Relaxed structures from a DFT study of the etch step (*N)2SiF2 + HCl(g) → (*N)SiClF2 + *NH (HCl breaking the Si-N back bond; once the site has reacted with 1 HF) on amorphous Si3N4 with 4.3 F and 4.3 NH per nm²

They can include metastable forms, forms that only their symmetry keeps from distorting, and reference structures, such as a clean host or a free molecule. Many lattices were held, and may come from another functional. Learned potentials proposed many of the starting structures, and made any amorphous part.

A slab (1 Cl, 6 F, 20 H, 41 N and 31 Si atoms), relaxed in r2SCAN+rVV10 with the first 39 atoms held:
99
Lattice="10.7284 0 0 0.5929 10.8538 0 0 0 25" pbc="T T F"
H 2.188 4.547 6
H 5.754 2.33 6.18
H 10.494 4.261 6.169
H 3.997 7.335 6.398
H 6.981 8.052 6.418
H 3.483 2.948 6.589
H 6.258 10.457 6.727
H 5.228 4.859 6.786
Si 1.007 4.577 6.898
H 1.956 8.568 7.009
H 10.335 1.802 7.179
N 3.734 6.919 7.282
Si 5.192 1.868 7.478
N 3.711 2.662 7.536
N 8.811 6.255 7.483
H 2.967 10.382 7.474
N 5.474 0.144 7.553
H 8.732 0.884 7.606
H 11.187 8.916 7.608
N 0.959 6.191 7.706
Si 7.428 7.49 7.714
N 8.138 0.096 7.828
Si 4.791 5.75 7.882
Si 2.231 7.385 7.867
N 10.335 8.554 8.019
N 1.193 3.546 8.275
Si 10.277 6.88 8.401
N 3.258 10.443 8.433
Si 10.619 2.415 8.501
N 6.178 6.616 8.522
Si 6.697 0.455 8.707
N 6.376 2.136 8.839
Si 2.889 3.427 8.774
Si 9.291 9.658 8.783
Si 8.696 4.95 8.914
N 7.897 8.588 8.904
N 9.094 3.269 8.985
N 3.942 4.813 9.137
N 2.371 7.853 9.543
Si 2.253 0.796 9.641
N 0.534 1.157 9.59
Si 3.486 9.253 9.636
Si 7.464 3.055 9.799
N 9.803 5.966 9.794
N 7.266 4.752 9.852
N 3.074 2.267 9.999
N 4.995 8.647 10.018
Si 6.661 8.913 10.044
Si 6.435 6.2 10.204
N 9.659 10.436 10.298
N 7.118 10.53 10.352
Si 3.932 5.076 10.834
Si 10.472 0.303 10.895
N 3.418 10.554 10.853
Si 1.989 7.043 11.125
N 7.095 7.565 11.065
N 5.023 6.279 11.225
N 2.306 5.304 11.317
N 7.687 2.559 11.416
Si 10.07 5.776 11.458
Si 8.446 10.321 11.528
Si 3.668 2.444 11.617
N 4.672 3.787 11.626
Si 4.722 7.918 11.612
N 0.402 7.108 11.737
N 0.995 9.818 11.715
N 10.509 4.113 11.809
N 4.815 1.265 12.114
N 3.065 8.012 12.13
N 10.074 1.373 12.163
Si 9.296 2.874 12.2
Si 4.564 10.666 12.151
Si 1.439 4.12 12.372
N 9.002 8.869 12.408
Si 6.467 1.78 12.469
N 8.754 6.025 12.532
Si 7.968 7.511 12.504
Si 10.693 8.613 12.475
N 5.397 9.222 12.545
N 2.269 2.602 12.606
H 4.979 4.069 12.555
Si 2.207 9.398 12.846
N 7.302 0.358 12.869
H 10.372 1.071 13.082
H 8.726 5.446 13.364
H 5.732 9.119 13.495
N 3.282 10.738 13.464
F 6.288 2.742 13.72
F 8.88 3.186 13.707
H 7.703 0.17 13.776
F 1.406 4.851 13.796
F 7.074 7.55 13.832
N 0.963 8.815 13.894
Si 2.193 1.67 14.192
H 3.636 10.4 14.372
F 0.704 2.236 14.454
H 1.083 8.126 14.625
F 3.564 2.294 14.736
Cl 1.964 0.543 16.083

A slab (1 Cl, 6 F, 20 H, 41 N and 31 Si atoms), relaxed in r2SCAN+rVV10 with the first 39 atoms held:
99
Lattice="10.7284 0 0 0.5929 10.8538 0 0 0 25" pbc="T T F"
H 2.188 4.547 6
H 5.754 2.33 6.18
H 10.494 4.261 6.169
H 3.997 7.335 6.398
H 6.981 8.052 6.418
H 3.483 2.948 6.589
H 6.258 10.457 6.727
H 5.228 4.859 6.786
Si 1.007 4.577 6.898
H 1.956 8.568 7.009
H 10.335 1.802 7.179
N 3.734 6.919 7.282
Si 5.192 1.868 7.478
N 3.711 2.662 7.536
N 8.811 6.255 7.483
H 2.967 10.382 7.474
N 5.474 0.144 7.553
H 8.732 0.884 7.606
H 11.187 8.916 7.608
N 0.959 6.191 7.706
Si 7.428 7.49 7.714
N 8.138 0.096 7.828
Si 4.791 5.75 7.882
Si 2.231 7.385 7.867
N 10.335 8.554 8.019
N 1.193 3.546 8.275
Si 10.277 6.88 8.401
N 3.258 10.443 8.433
Si 10.619 2.415 8.501
N 6.178 6.616 8.522
Si 6.697 0.455 8.707
N 6.376 2.136 8.839
Si 2.889 3.427 8.774
Si 9.291 9.658 8.783
Si 8.696 4.95 8.914
N 7.897 8.588 8.904
N 9.094 3.269 8.985
N 3.942 4.813 9.137
N 2.371 7.853 9.543
Si 2.253 0.797 9.641
N 0.534 1.16 9.592
Si 3.485 9.253 9.636
Si 7.465 3.054 9.8
N 9.802 5.965 9.793
N 7.267 4.752 9.854
N 3.076 2.267 9.999
N 4.994 8.647 10.019
Si 6.66 8.912 10.043
Si 6.434 6.2 10.204
N 9.659 10.439 10.299
N 7.117 10.53 10.35
Si 3.932 5.076 10.834
Si 10.475 0.303 10.895
N 3.418 10.555 10.852
Si 1.988 7.044 11.125
N 7.094 7.565 11.064
N 5.022 6.279 11.226
N 2.306 5.305 11.314
N 7.688 2.559 11.419
Si 10.068 5.775 11.458
Si 8.445 10.32 11.525
Si 3.67 2.445 11.618
N 4.675 3.788 11.624
Si 4.719 7.919 11.612
N 0.4 7.106 11.736
N 0.993 9.812 11.709
N 10.508 4.115 11.813
N 4.815 1.266 12.118
N 3.064 8.012 12.131
N 10.102 1.38 12.165
Si 9.303 2.873 12.205
Si 4.561 10.667 12.155
Si 1.44 4.126 12.375
N 8.998 8.87 12.409
Si 6.468 1.782 12.472
N 8.752 6.025 12.533
Si 7.964 7.511 12.505
Si 10.69 8.611 12.471
N 5.395 9.222 12.547
N 2.274 2.611 12.609
H 4.982 4.071 12.551
Si 2.203 9.398 12.844
N 7.32 0.37 12.865
H 10.262 1.008 13.093
H 8.728 5.448 13.365
H 5.706 9.11 13.505
N 3.275 10.739 13.46
F 6.285 2.739 13.726
F 8.88 3.177 13.711
H 7.621 0.106 13.791
F 1.411 4.87 13.792
F 7.073 7.551 13.834
N 0.956 8.817 13.89
Si 2.16 1.677 14.185
F 0.696 2.304 14.448
H 3.623 10.41 14.373
H 1.071 8.137 14.63
F 3.534 2.26 14.764
Cl 1.85 0.524 16.048

A slab (1 Cl, 6 F, 20 H, 41 N and 31 Si atoms), relaxed in r2SCAN+rVV10 with the first 39 atoms held:
99
Lattice="10.7284 0 0 0.5929 10.8538 0 0 0 25" pbc="T T F"
H 2.188 4.547 6
H 5.754 2.33 6.18
H 10.494 4.261 6.169
H 3.997 7.335 6.398
H 6.981 8.052 6.418
H 3.483 2.948 6.589
H 6.258 10.457 6.727
H 5.228 4.859 6.786
Si 1.007 4.577 6.898
H 1.956 8.568 7.009
H 10.335 1.802 7.179
N 3.734 6.919 7.282
Si 5.192 1.868 7.478
N 3.711 2.662 7.536
N 8.811 6.255 7.483
H 2.967 10.382 7.474
N 5.474 0.144 7.553
H 8.732 0.884 7.606
H 11.187 8.916 7.608
N 0.959 6.191 7.706
Si 7.428 7.49 7.714
N 8.138 0.096 7.828
Si 4.791 5.75 7.882
Si 2.231 7.385 7.867
N 10.335 8.554 8.019
N 1.193 3.546 8.275
Si 10.277 6.88 8.401
N 3.258 10.443 8.433
Si 10.619 2.415 8.501
N 6.178 6.616 8.522
Si 6.697 0.455 8.707
N 6.376 2.136 8.839
Si 2.889 3.427 8.774
Si 9.291 9.658 8.783
Si 8.696 4.95 8.914
N 7.897 8.588 8.904
N 9.094 3.269 8.985
N 3.942 4.813 9.137
N 2.371 7.853 9.543
N 0.528 1.138 9.585
Si 3.493 9.26 9.641
Si 2.247 0.79 9.662
Si 7.473 3.047 9.8
N 9.795 5.965 9.781
N 7.271 4.743 9.86
N 4.995 8.631 10.004
N 3.004 2.303 10.076
Si 6.66 8.91 10.053
Si 6.447 6.198 10.199
N 9.671 10.434 10.315
N 7.122 10.533 10.348
Si 3.958 5.084 10.822
Si 10.506 0.269 10.92
N 3.42 10.551 10.859
N 7.133 7.546 11.038
Si 1.978 7.066 11.091
N 5.045 6.279 11.231
N 2.322 5.342 11.272
N 7.716 2.516 11.411
Si 10.038 5.783 11.436
Si 8.447 10.315 11.527
N 4.742 3.782 11.567
Si 4.703 7.917 11.602
Si 3.691 2.475 11.665
N 11.113 7.096 11.7
N 10.512 4.116 11.754
N 0.987 9.772 11.762
N 3.055 7.961 12.124
N 4.766 1.255 12.203
N 10.205 1.398 12.175
Si 9.334 2.848 12.186
Si 1.413 4.289 12.321
Si 4.482 10.632 12.254
N 8.975 8.863 12.428
Si 6.465 1.761 12.469
H 5.111 4.098 12.461
N 8.746 6.016 12.534
Si 7.945 7.5 12.506
Si 10.667 8.58 12.48
N 5.458 9.205 12.497
N 2.421 2.938 12.812
N 7.374 0.396 12.875
Si 2.192 9.3 12.914
H 10.463 1.056 13.094
H 8.735 5.436 13.365
H 5.617 9.05 13.489
N 3.251 10.507 13.472
F 6.308 2.781 13.687
F 8.959 3.178 13.702
F 1.208 5.067 13.72
F 7.057 7.509 13.839
H 7.995 10.792 13.774
N 0.92 8.683 13.921
Si 2.689 2.993 14.511
H 1.039 7.896 14.548
H 3.448 10.578 14.461
F 3.362 4.362 14.934
F 1.31 2.818 15.253
Cl 3.947 1.666 15.406

A slab (1 Cl, 6 F, 20 H, 41 N and 31 Si atoms), relaxed in r2SCAN+rVV10 with the first 39 atoms held:
99
Lattice="10.7284 0 0 0.5929 10.8538 0 0 0 25" pbc="T T F"
H 2.188 4.547 6
H 5.754 2.33 6.18
H 10.494 4.261 6.169
H 3.997 7.335 6.398
H 6.981 8.052 6.418
H 3.483 2.948 6.589
H 6.258 10.457 6.727
H 5.228 4.859 6.786
Si 1.007 4.577 6.898
H 1.956 8.568 7.009
H 10.335 1.802 7.179
N 3.734 6.919 7.282
Si 5.192 1.868 7.478
N 3.711 2.662 7.536
N 8.811 6.255 7.483
H 2.967 10.382 7.474
N 5.474 0.144 7.553
H 8.732 0.884 7.606
H 11.187 8.916 7.608
N 0.959 6.191 7.706
Si 7.428 7.49 7.714
N 8.138 0.096 7.828
Si 4.791 5.75 7.882
Si 2.231 7.385 7.867
N 10.335 8.554 8.019
N 1.193 3.546 8.275
Si 10.277 6.88 8.401
N 3.258 10.443 8.433
Si 10.619 2.415 8.501
N 6.178 6.616 8.522
Si 6.697 0.455 8.707
N 6.376 2.136 8.839
Si 2.889 3.427 8.774
Si 9.291 9.658 8.783
Si 8.696 4.95 8.914
N 7.897 8.588 8.904
N 9.094 3.269 8.985
N 3.942 4.813 9.137
N 2.371 7.853 9.543
Si 2.258 0.789 9.641
N 0.539 1.16 9.592
Si 3.495 9.255 9.636
Si 7.465 3.053 9.803
N 9.804 5.966 9.792
N 7.267 4.75 9.858
N 3.071 2.269 10.003
N 4.998 8.635 10.017
Si 6.661 8.909 10.047
Si 6.436 6.203 10.205
N 9.664 10.443 10.303
N 7.118 10.529 10.348
Si 3.938 5.088 10.833
N 3.441 10.555 10.833
Si 10.491 0.295 10.899
Si 1.988 7.07 11.136
N 7.112 7.557 11.055
N 5.024 6.287 11.234
N 2.318 5.321 11.339
N 7.691 2.547 11.423
Si 10.065 5.782 11.455
Si 8.445 10.319 11.521
Si 3.703 2.441 11.595
N 4.688 3.79 11.607
Si 4.709 7.931 11.622
N 0.399 7.105 11.749
N 0.989 9.804 11.729
N 10.52 4.118 11.8
N 3.056 8.028 12.147
N 4.799 1.256 12.164
N 10.169 1.405 12.162
Si 9.316 2.868 12.193
Si 4.516 10.649 12.206
Si 1.44 4.165 12.374
N 8.987 8.868 12.413
Si 6.475 1.771 12.489
H 5.022 4.069 12.526
N 8.751 6.018 12.53
Si 7.956 7.505 12.508
Si 10.685 8.613 12.486
N 5.413 9.22 12.549
N 2.304 2.656 12.624
N 7.394 0.404 12.875
Si 2.2 9.421 12.9
H 10.113 0.948 13.067
H 8.738 5.451 13.37
H 5.565 9.081 13.549
N 3.235 10.729 13.451
F 6.279 2.751 13.727
F 8.924 3.164 13.711
F 1.37 4.817 13.831
F 7.07 7.522 13.835
H 7.983 10.781 13.766
Si 2.218 1.5 13.908
N 0.937 8.812 13.918
F 0.811 1.531 14.624
H 1.056 8.115 14.642
F 3.27 1.908 15.015
H 4.097 10.083 15.045
Cl 4.858 9.44 15.9

A slab (1 Cl, 6 F, 20 H, 41 N and 31 Si atoms), relaxed in r2SCAN+rVV10 with the first 39 atoms held:
99
Lattice="10.7284 0 0 0.5929 10.8538 0 0 0 25" pbc="T T F"
H 2.188 4.547 6
H 5.754 2.33 6.18
H 10.494 4.261 6.169
H 3.997 7.335 6.398
H 6.981 8.052 6.418
H 3.483 2.948 6.589
H 6.258 10.457 6.727
H 5.228 4.859 6.786
Si 1.007 4.577 6.898
H 1.956 8.568 7.009
H 10.335 1.802 7.179
N 3.734 6.919 7.282
Si 5.192 1.868 7.478
N 3.711 2.662 7.536
N 8.811 6.255 7.483
H 2.967 10.382 7.474
N 5.474 0.144 7.553
H 8.732 0.884 7.606
H 11.187 8.916 7.608
N 0.959 6.191 7.706
Si 7.428 7.49 7.714
N 8.138 0.096 7.828
Si 4.791 5.75 7.882
Si 2.231 7.385 7.867
N 10.335 8.554 8.019
N 1.193 3.546 8.275
Si 10.277 6.88 8.401
N 3.258 10.443 8.433
Si 10.619 2.415 8.501
N 6.178 6.616 8.522
Si 6.697 0.455 8.707
N 6.376 2.136 8.839
Si 2.889 3.427 8.774
Si 9.291 9.658 8.783
Si 8.696 4.95 8.914
N 7.897 8.588 8.904
N 9.094 3.269 8.985
N 3.942 4.813 9.137
N 2.371 7.853 9.543
Si 2.258 0.789 9.641
N 0.539 1.16 9.593
Si 3.495 9.255 9.635
Si 7.465 3.052 9.803
N 9.804 5.966 9.792
N 7.267 4.75 9.858
N 3.071 2.269 10.003
N 4.998 8.635 10.016
Si 6.661 8.909 10.047
Si 6.436 6.203 10.205
N 9.665 10.442 10.304
N 7.118 10.53 10.348
Si 3.937 5.087 10.833
N 3.441 10.555 10.833
Si 10.491 0.295 10.9
Si 1.988 7.07 11.136
N 7.112 7.557 11.054
N 5.024 6.287 11.234
N 2.317 5.322 11.34
N 7.691 2.546 11.423
Si 10.065 5.783 11.454
Si 8.445 10.32 11.522
Si 3.701 2.441 11.596
N 4.687 3.79 11.607
Si 4.71 7.93 11.621
N 0.399 7.106 11.749
N 0.988 9.806 11.734
N 10.52 4.119 11.8
N 3.057 8.028 12.148
N 4.798 1.257 12.165
N 10.168 1.406 12.163
Si 9.316 2.869 12.193
Si 4.516 10.649 12.206
Si 1.439 4.165 12.374
N 8.986 8.868 12.416
Si 6.474 1.772 12.488
H 5.022 4.069 12.526
N 8.752 6.019 12.531
Si 7.956 7.505 12.508
Si 10.684 8.613 12.487
N 5.415 9.221 12.546
N 2.301 2.655 12.624
N 7.392 0.405 12.876
Si 2.201 9.419 12.903
H 10.104 0.947 13.066
H 8.736 5.448 13.368
H 5.579 9.086 13.544
N 3.237 10.728 13.453
F 6.278 2.758 13.722
F 8.924 3.166 13.71
F 1.369 4.816 13.832
F 7.066 7.518 13.833
H 7.963 10.776 13.764
Si 2.214 1.498 13.907
N 0.938 8.807 13.92
F 0.806 1.525 14.622
H 1.057 8.099 14.633
F 3.264 1.91 15.015
H 4.174 10.14 15.056
Cl 5.009 9.567 15.888

A slab (1 Cl, 6 F, 20 H, 41 N and 31 Si atoms), relaxed in r2SCAN+rVV10 with the first 39 atoms held:
99
Lattice="10.7284 0 0 0.5929 10.8538 0 0 0 25" pbc="T T F"
H 2.188 4.547 6
H 5.754 2.33 6.18
H 10.494 4.261 6.169
H 3.997 7.335 6.398
H 6.981 8.052 6.418
H 3.483 2.948 6.589
H 6.258 10.457 6.727
H 5.228 4.859 6.786
Si 1.007 4.577 6.898
H 1.956 8.568 7.009
H 10.335 1.802 7.179
N 3.734 6.919 7.282
Si 5.192 1.868 7.478
N 3.711 2.662 7.536
N 8.811 6.255 7.483
H 2.967 10.382 7.474
N 5.474 0.144 7.553
H 8.732 0.884 7.606
H 11.187 8.916 7.608
N 0.959 6.191 7.706
Si 7.428 7.49 7.714
N 8.138 0.096 7.828
Si 4.791 5.75 7.882
Si 2.231 7.385 7.867
N 10.335 8.554 8.019
N 1.193 3.546 8.275
Si 10.277 6.88 8.401
N 3.258 10.443 8.433
Si 10.619 2.415 8.501
N 6.178 6.616 8.522
Si 6.697 0.455 8.707
N 6.376 2.136 8.839
Si 2.889 3.427 8.774
Si 9.291 9.658 8.783
Si 8.696 4.95 8.914
N 7.897 8.588 8.904
N 9.094 3.269 8.985
N 3.942 4.813 9.137
N 2.371 7.853 9.543
N 0.533 1.143 9.591
Si 3.49 9.258 9.638
Si 2.251 0.789 9.651
Si 7.465 3.049 9.803
N 9.791 5.973 9.787
N 7.271 4.745 9.861
N 3.056 2.272 10.018
N 4.993 8.63 9.999
Si 6.658 8.913 10.051
Si 6.444 6.198 10.201
N 9.669 10.433 10.319
N 7.118 10.537 10.348
Si 3.941 5.077 10.827
Si 10.493 0.285 10.922
N 3.417 10.55 10.863
N 7.12 7.552 11.045
Si 1.972 7.064 11.097
N 5.038 6.269 11.23
N 2.303 5.339 11.276
N 7.684 2.531 11.423
Si 10.028 5.803 11.448
Si 8.44 10.326 11.534
Si 3.657 2.449 11.631
N 4.697 3.771 11.591
Si 4.709 7.909 11.595
N 11.109 7.117 11.712
N 10.477 4.147 11.79
N 1 9.807 11.784
N 3.058 7.968 12.126
N 4.739 1.256 12.224
N 10.118 1.395 12.177
Si 9.295 2.87 12.196
Si 4.497 10.622 12.231
Si 1.4 4.25 12.323
N 8.976 8.878 12.433
Si 6.436 1.764 12.489
H 5.036 4.069 12.502
N 8.736 6.042 12.547
Si 7.937 7.522 12.514
Si 10.669 8.606 12.491
N 5.453 9.199 12.486
N 2.256 2.784 12.58
N 7.324 0.384 12.876
Si 2.203 9.297 12.922
H 10.669 1.213 13.009
H 8.725 5.456 13.372
H 5.652 9.069 13.473
N 3.313 10.458 13.549
H 2.314 2.566 13.571
F 6.271 2.757 13.728
F 8.922 3.197 13.717
F 1.336 4.926 13.779
F 7.045 7.538 13.844
H 8.027 10.833 13.793
N 0.925 8.71 13.929
H 1.026 7.957 14.598
Si 2.949 0.063 15.142
F 2.535 1.578 15.366
Cl 5.487 10.771 15.707
F 2.677 10.071 16.145

A slab (1 Cl, 6 F, 20 H, 41 N and 31 Si atoms), relaxed in r2SCAN+rVV10 with the first 39 atoms held:
99
Lattice="10.7284 0 0 0.5929 10.8538 0 0 0 25" pbc="T T F"
H 2.188 4.547 6
H 5.754 2.33 6.18
H 10.494 4.261 6.169
H 3.997 7.335 6.398
H 6.981 8.052 6.418
H 3.483 2.948 6.589
H 6.258 10.457 6.727
H 5.228 4.859 6.786
Si 1.007 4.577 6.898
H 1.956 8.568 7.009
H 10.335 1.802 7.179
N 3.734 6.919 7.282
Si 5.192 1.868 7.478
N 3.711 2.662 7.536
N 8.811 6.255 7.483
H 2.967 10.382 7.474
N 5.474 0.144 7.553
H 8.732 0.884 7.606
H 11.187 8.916 7.608
N 0.959 6.191 7.706
Si 7.428 7.49 7.714
N 8.138 0.096 7.828
Si 4.791 5.75 7.882
Si 2.231 7.385 7.867
N 10.335 8.554 8.019
N 1.193 3.546 8.275
Si 10.277 6.88 8.401
N 3.258 10.443 8.433
Si 10.619 2.415 8.501
N 6.178 6.616 8.522
Si 6.697 0.455 8.707
N 6.376 2.136 8.839
Si 2.889 3.427 8.774
Si 9.291 9.658 8.783
Si 8.696 4.95 8.914
N 7.897 8.588 8.904
N 9.094 3.269 8.985
N 3.942 4.813 9.137
N 2.371 7.853 9.543
N 0.53 1.143 9.594
Si 3.491 9.259 9.639
Si 2.247 0.786 9.654
Si 7.466 3.051 9.803
N 9.793 5.971 9.787
N 7.271 4.747 9.859
N 3.044 2.275 10.024
N 4.994 8.63 10.001
Si 6.658 8.914 10.05
Si 6.445 6.199 10.201
N 9.666 10.429 10.318
N 7.118 10.537 10.352
Si 3.946 5.077 10.826
Si 10.489 0.281 10.924
N 3.419 10.548 10.862
N 7.119 7.556 11.048
Si 1.974 7.057 11.091
N 5.041 6.269 11.231
N 2.307 5.336 11.271
N 7.686 2.537 11.423
Si 10.031 5.796 11.447
Si 8.439 10.315 11.536
Si 3.668 2.451 11.626
N 4.711 3.771 11.583
Si 4.713 7.909 11.596
N 11.114 7.105 11.716
N 10.484 4.139 11.789
N 0.996 9.795 11.775
N 3.061 7.958 12.12
N 4.745 1.253 12.209
N 10.112 1.384 12.185
Si 9.297 2.865 12.195
Si 4.488 10.628 12.247
Si 1.405 4.249 12.32
N 8.984 8.869 12.434
Si 6.437 1.757 12.479
H 5.058 4.067 12.492
N 8.737 6.035 12.543
Si 7.94 7.517 12.515
Si 10.673 8.595 12.489
N 5.436 9.201 12.5
N 2.281 2.793 12.601
N 7.294 0.356 12.875
Si 2.207 9.283 12.902
H 10.654 1.209 13.027
H 8.721 5.447 13.368
H 5.632 9.059 13.486
N 3.289 10.462 13.539
H 2.468 2.73 13.6
F 6.285 2.74 13.726
F 8.922 3.194 13.715
H 7.639 0.124 13.794
F 1.347 4.928 13.775
F 7.047 7.53 13.843
N 0.937 8.697 13.927
H 1.053 7.921 14.567
Si 2.419 0.352 15.011
F 0.986 1.029 15.063
F 3.447 1.544 15.189
Cl 3.171 9.994 16.614

A slab (1 Cl, 6 F, 20 H, 41 N and 31 Si atoms), relaxed in r2SCAN+rVV10 with the first 39 atoms held:
99
Lattice="10.7284 0 0 0.5929 10.8538 0 0 0 25" pbc="T T F"
H 2.188 4.547 6
H 5.754 2.33 6.18
H 10.494 4.261 6.169
H 3.997 7.335 6.398
H 6.981 8.052 6.418
H 3.483 2.948 6.589
H 6.258 10.457 6.727
H 5.228 4.859 6.786
Si 1.007 4.577 6.898
H 1.956 8.568 7.009
H 10.335 1.802 7.179
N 3.734 6.919 7.282
Si 5.192 1.868 7.478
N 3.711 2.662 7.536
N 8.811 6.255 7.483
H 2.967 10.382 7.474
N 5.474 0.144 7.553
H 8.732 0.884 7.606
H 11.187 8.916 7.608
N 0.959 6.191 7.706
Si 7.428 7.49 7.714
N 8.138 0.096 7.828
Si 4.791 5.75 7.882
Si 2.231 7.385 7.867
N 10.335 8.554 8.019
N 1.193 3.546 8.275
Si 10.277 6.88 8.401
N 3.258 10.443 8.433
Si 10.619 2.415 8.501
N 6.178 6.616 8.522
Si 6.697 0.455 8.707
N 6.376 2.136 8.839
Si 2.889 3.427 8.774
Si 9.291 9.658 8.783
Si 8.696 4.95 8.914
N 7.897 8.588 8.904
N 9.094 3.269 8.985
N 3.942 4.813 9.137
N 2.371 7.853 9.543
N 0.53 1.143 9.594
Si 3.491 9.258 9.639
Si 2.247 0.786 9.654
Si 7.466 3.05 9.802
N 9.793 5.971 9.787
N 7.271 4.746 9.858
N 3.044 2.276 10.024
N 4.994 8.63 10.001
Si 6.658 8.914 10.051
Si 6.445 6.199 10.201
N 9.666 10.43 10.318
N 7.118 10.536 10.352
Si 3.946 5.077 10.826
Si 10.489 0.281 10.925
N 3.419 10.548 10.862
N 7.12 7.555 11.048
Si 1.974 7.058 11.091
N 5.041 6.269 11.231
N 2.307 5.336 11.272
N 7.686 2.536 11.422
Si 10.031 5.796 11.447
Si 8.44 10.314 11.537
Si 3.669 2.451 11.626
N 4.71 3.771 11.584
Si 4.713 7.909 11.596
N 11.114 7.106 11.716
N 10.485 4.139 11.788
N 0.997 9.795 11.775
N 3.061 7.959 12.119
N 4.747 1.252 12.207
N 10.113 1.385 12.186
Si 9.297 2.866 12.195
Si 4.49 10.627 12.245
Si 1.405 4.249 12.32
N 8.984 8.868 12.433
Si 6.438 1.757 12.479
H 5.058 4.068 12.492
N 8.737 6.035 12.543
Si 7.94 7.517 12.516
Si 10.673 8.596 12.49
N 5.438 9.2 12.499
N 2.282 2.793 12.602
N 7.297 0.357 12.875
Si 2.208 9.284 12.902
H 10.666 1.218 13.022
H 8.721 5.448 13.368
H 5.629 9.059 13.487
N 3.293 10.462 13.536
H 2.466 2.727 13.601
F 6.284 2.741 13.725
F 8.921 3.197 13.714
H 7.643 0.125 13.793
F 1.345 4.927 13.776
F 7.046 7.529 13.845
N 0.939 8.697 13.927
H 1.054 7.921 14.567
Si 2.444 0.338 15.018
F 1.016 1.022 15.09
F 3.483 1.522 15.198
Cl 3.211 9.958 16.603

A slab (1 Cl, 6 F, 20 H, 41 N and 31 Si atoms), relaxed in r2SCAN+rVV10 with the first 39 atoms held:
99
Lattice="10.7284 0 0 0.5929 10.8538 0 0 0 25" pbc="T T F"
H 2.188 4.547 6
H 5.754 2.33 6.18
H 10.494 4.26 6.169
H 3.997 7.335 6.398
H 6.981 8.052 6.418
H 3.483 2.948 6.589
H 6.258 10.457 6.727
H 5.228 4.858 6.786
Si 1.007 4.578 6.898
H 1.956 8.568 7.009
H 10.335 1.802 7.178
N 3.734 6.919 7.282
Si 5.192 1.868 7.478
N 3.711 2.662 7.536
N 8.811 6.255 7.483
H 2.967 10.382 7.474
N 5.474 0.144 7.553
H 8.732 0.884 7.606
H 11.187 8.916 7.608
N 0.959 6.191 7.706
Si 7.428 7.49 7.714
N 8.138 0.096 7.828
Si 4.791 5.75 7.882
Si 2.231 7.385 7.867
N 10.335 8.554 8.019
N 1.193 3.546 8.276
Si 10.277 6.88 8.401
N 3.258 10.443 8.433
Si 10.619 2.415 8.501
N 6.178 6.616 8.522
Si 6.696 0.455 8.708
N 6.376 2.136 8.84
Si 2.89 3.427 8.774
Si 9.291 9.658 8.783
Si 8.696 4.95 8.914
N 7.897 8.588 8.904
N 9.094 3.269 8.985
N 3.942 4.813 9.137
N 2.371 7.853 9.543
N 0.531 1.143 9.593
Si 3.491 9.259 9.64
Si 2.248 0.786 9.654
Si 7.466 3.05 9.802
N 9.793 5.971 9.787
N 7.271 4.746 9.858
N 3.047 2.274 10.021
N 4.994 8.629 10
Si 6.658 8.914 10.05
Si 6.445 6.199 10.2
N 9.665 10.431 10.317
N 7.118 10.537 10.352
Si 3.946 5.076 10.826
Si 10.488 0.281 10.922
N 3.42 10.549 10.865
N 7.117 7.555 11.048
Si 1.974 7.056 11.091
N 5.041 6.268 11.23
N 2.306 5.334 11.271
N 7.687 2.536 11.422
Si 10.031 5.796 11.447
Si 8.439 10.315 11.536
Si 3.667 2.449 11.625
N 4.707 3.771 11.586
Si 4.714 7.909 11.595
N 11.115 7.105 11.717
N 10.483 4.139 11.789
N 0.997 9.793 11.766
N 3.061 7.958 12.118
N 4.746 1.253 12.208
N 10.111 1.383 12.185
Si 9.296 2.865 12.195
Si 1.404 4.246 12.319
Si 4.489 10.628 12.251
N 8.984 8.869 12.431
Si 6.438 1.757 12.477
H 5.052 4.068 12.495
N 8.736 6.035 12.543
Si 7.94 7.518 12.514
Si 10.673 8.597 12.487
N 5.439 9.201 12.498
N 2.273 2.784 12.591
N 7.294 0.355 12.874
Si 2.208 9.286 12.895
H 10.68 1.224 13.012
H 8.723 5.45 13.369
H 5.64 9.06 13.483
N 3.295 10.456 13.544
H 2.416 2.679 13.593
F 6.291 2.745 13.721
F 8.921 3.194 13.715
H 7.642 0.127 13.793
F 1.35 4.919 13.777
F 7.049 7.532 13.844
N 0.937 8.708 13.922
H 1.05 7.946 14.579
Si 2.426 0.246 15.066
F 1.075 1.076 15.103
Cl 3.904 1.512 15.617
F 2.881 9.989 16.175
